Relaxed structures: P4/nmm LaOF(001) on Cmcm BaZnOS(010)

3 cells of LaOF(001) on 2 of BaZnOS(010), with [100] along [100]; the film is strained by +0.1% and −3.1% in the plane and +1.3% along its normal. The learned potential PET-MAD placed the film on the substrate, for up to three pairs of terminations. DFT then relaxed up to 6 Å on each side of the interface, with the rest of the substrate held and the rest of the film rigid, and the same atoms of each slab alone.

The interface (12 Ba, 24 F, 24 La, 36 O, 12 S and 12 Zn atoms), relaxed in r2SCAN+rVV10:
120
Lattice="3.932 0 0 0 12.1887 0 0 0 56" pbc="T T F"
S 1.965 1.525 7.089
S 1.965 7.619 7.089
Zn 3.93 1.521 8.257
Ba 1.967 4.568 8.257
Zn 3.93 7.616 8.257
Ba 1.967 10.662 8.257
O 3.929 6.058 9.541
O 3.929 12.152 9.541
O 3.928 3.073 9.551
O 3.928 9.168 9.551
Zn 0 4.57 10.839
Zn 0 10.664 10.839
Ba 1.97 1.526 10.895
Ba 1.97 7.62 10.895
S 1.966 4.571 12.035
S 1.966 10.665 12.035
S 0 1.524 13.487
S 0 7.618 13.487
Ba 0 4.571 14.599
Ba 0 10.665 14.599
Zn 1.966 1.524 14.707
Zn 1.966 7.618 14.707
O 1.966 0 15.97
O 1.966 3.047 15.97
O 1.966 6.094 15.97
O 1.966 9.142 15.97
Zn 1.966 4.571 17.234
Zn 1.966 10.665 17.234
Ba 0 1.524 17.342
Ba 0 7.618 17.342
S 0 4.571 18.454
S 0 10.665 18.454
S 1.965 1.519 19.936
S 1.965 7.635 19.913
Ba 1.965 4.574 20.993
Ba 1.965 10.664 21.038
Zn 3.931 7.648 21.132
Zn 3.93 1.496 21.163
O 3.931 6.087 22.342
O 3.93 3.076 22.377
O 3.93 9.139 22.444
O 3.93 12.094 22.358
Zn 3.93 4.594 23.618
Ba 1.964 7.608 23.716
Zn 3.93 10.68 23.746
Ba 1.963 1.536 23.75
S 1.964 4.706 24.886
F 3.929 0.729 25.107
S 1.964 10.457 25.09
F 3.93 7.423 25.676
F 1.962 2.127 26.304
La 3.928 5.314 27.297
La 3.928 9.324 27.321
La 3.928 1.222 27.419
O 1.962 5.316 28.548
O 3.928 3.309 28.566
O 3.928 7.299 28.579
O 1.962 9.295 28.579
O 3.928 11.322 28.557
O 1.962 1.185 28.826
La 1.962 3.255 29.882
La 1.962 7.298 29.879
La 1.962 11.349 29.905
F 1.962 1.204 31.533
F 1.962 5.267 31.533
F 1.962 9.33 31.533
F 3.928 3.235 31.564
F 3.928 7.298 31.564
F 3.928 11.361 31.564
La 3.928 1.204 33.208
La 3.928 5.267 33.208
La 3.928 9.33 33.208
O 1.962 1.204 34.503
O 3.928 3.235 34.468
O 1.962 5.267 34.503
O 3.928 7.298 34.468
O 1.962 9.33 34.503
O 3.928 11.361 34.468
La 1.961 3.235 35.762
La 1.961 7.298 35.762
La 1.961 11.361 35.762
F 1.962 1.204 37.406
F 3.928 3.235 37.438
F 1.962 5.267 37.406
F 3.928 7.298 37.438
F 1.962 9.33 37.406
F 3.928 11.361 37.438
La 3.928 1.204 39.081
La 3.928 5.267 39.081
La 3.928 9.33 39.081
O 3.928 3.235 40.341
O 3.928 7.298 40.341
O 3.928 11.361 40.341
O 1.962 1.204 40.376
O 1.962 5.267 40.376
O 1.962 9.33 40.376
La 1.961 3.235 41.636
La 1.961 7.298 41.636
La 1.961 11.361 41.636
F 1.962 1.204 43.279
F 3.928 3.235 43.311
F 1.962 5.267 43.279
F 3.928 7.298 43.311
F 1.962 9.33 43.279
F 3.928 11.361 43.311
La 3.923 1.202 44.968
La 3.923 5.265 44.968
La 3.923 9.328 44.968
O 1.96 1.203 46.159
O 1.96 5.266 46.159
O 1.96 9.329 46.159
O 3.928 3.234 46.34
O 3.928 7.297 46.34
O 3.928 11.36 46.34
La 1.961 3.228 47.553
La 1.961 7.291 47.553
La 1.961 11.354 47.553
F 1.992 1.201 48.903
F 1.992 5.264 48.903
F 1.992 9.327 48.903

The strained slab of P4/nmm LaOF(001) alone (24 F, 24 La and 24 O atoms), relaxed in r2SCAN+rVV10:
72
Lattice="3.932 0 0 0 12.1887 0 0 0 36" pbc="T T F"
F 0.056 11.323 6.517
F 0.6 7.305 6.614
F 1.966 2.329 6.795
La 0 1.192 7.856
La 0.01 9.37 7.892
La 0.002 5.389 7.97
O 3.927 3.302 9.13
O 1.95 5.325 9.132
O 1.958 9.319 9.103
O 3.927 11.351 9.233
O 1.962 1.187 9.274
O 3.901 7.29 9.286
La 1.962 3.215 10.426
La 1.946 7.334 10.514
La 1.962 11.388 10.483
F 1.959 1.218 12.121
F 1.959 5.281 12.121
F 1.959 9.344 12.121
F 3.924 3.249 12.153
F 3.924 7.312 12.153
F 3.924 11.375 12.153
La 3.924 1.218 13.796
La 3.924 5.281 13.796
La 3.924 9.344 13.796
O 1.959 1.218 15.091
O 3.925 3.249 15.056
O 1.959 5.281 15.091
O 3.925 7.312 15.056
O 1.959 9.344 15.091
O 3.925 11.375 15.056
La 1.958 3.249 16.351
La 1.958 7.312 16.351
La 1.958 11.375 16.351
F 1.959 1.218 17.994
F 3.924 3.249 18.026
F 1.959 5.281 17.994
F 3.924 7.312 18.026
F 1.959 9.344 17.994
F 3.924 11.375 18.026
La 3.924 1.218 19.67
La 3.924 5.281 19.67
La 3.924 9.344 19.67
O 3.925 3.249 20.929
O 3.925 7.312 20.929
O 3.925 11.375 20.929
O 1.959 1.218 20.964
O 1.959 5.281 20.964
O 1.959 9.344 20.964
La 1.958 3.249 22.224
La 1.958 7.312 22.224
La 1.958 11.375 22.224
F 1.959 1.218 23.868
F 3.924 3.249 23.899
F 1.959 5.281 23.868
F 3.924 7.312 23.899
F 1.959 9.344 23.868
F 3.924 11.375 23.899
La 3.92 1.216 25.556
La 3.92 5.279 25.556
La 3.92 9.342 25.556
O 1.957 1.217 26.747
O 1.957 5.28 26.747
O 1.957 9.343 26.747
O 3.924 3.248 26.928
O 3.924 7.311 26.928
O 3.924 11.374 26.928
La 1.958 3.242 28.141
La 1.958 7.305 28.141
La 1.958 11.368 28.141
F 1.988 1.215 29.492
F 1.988 5.278 29.492
F 1.988 9.341 29.492
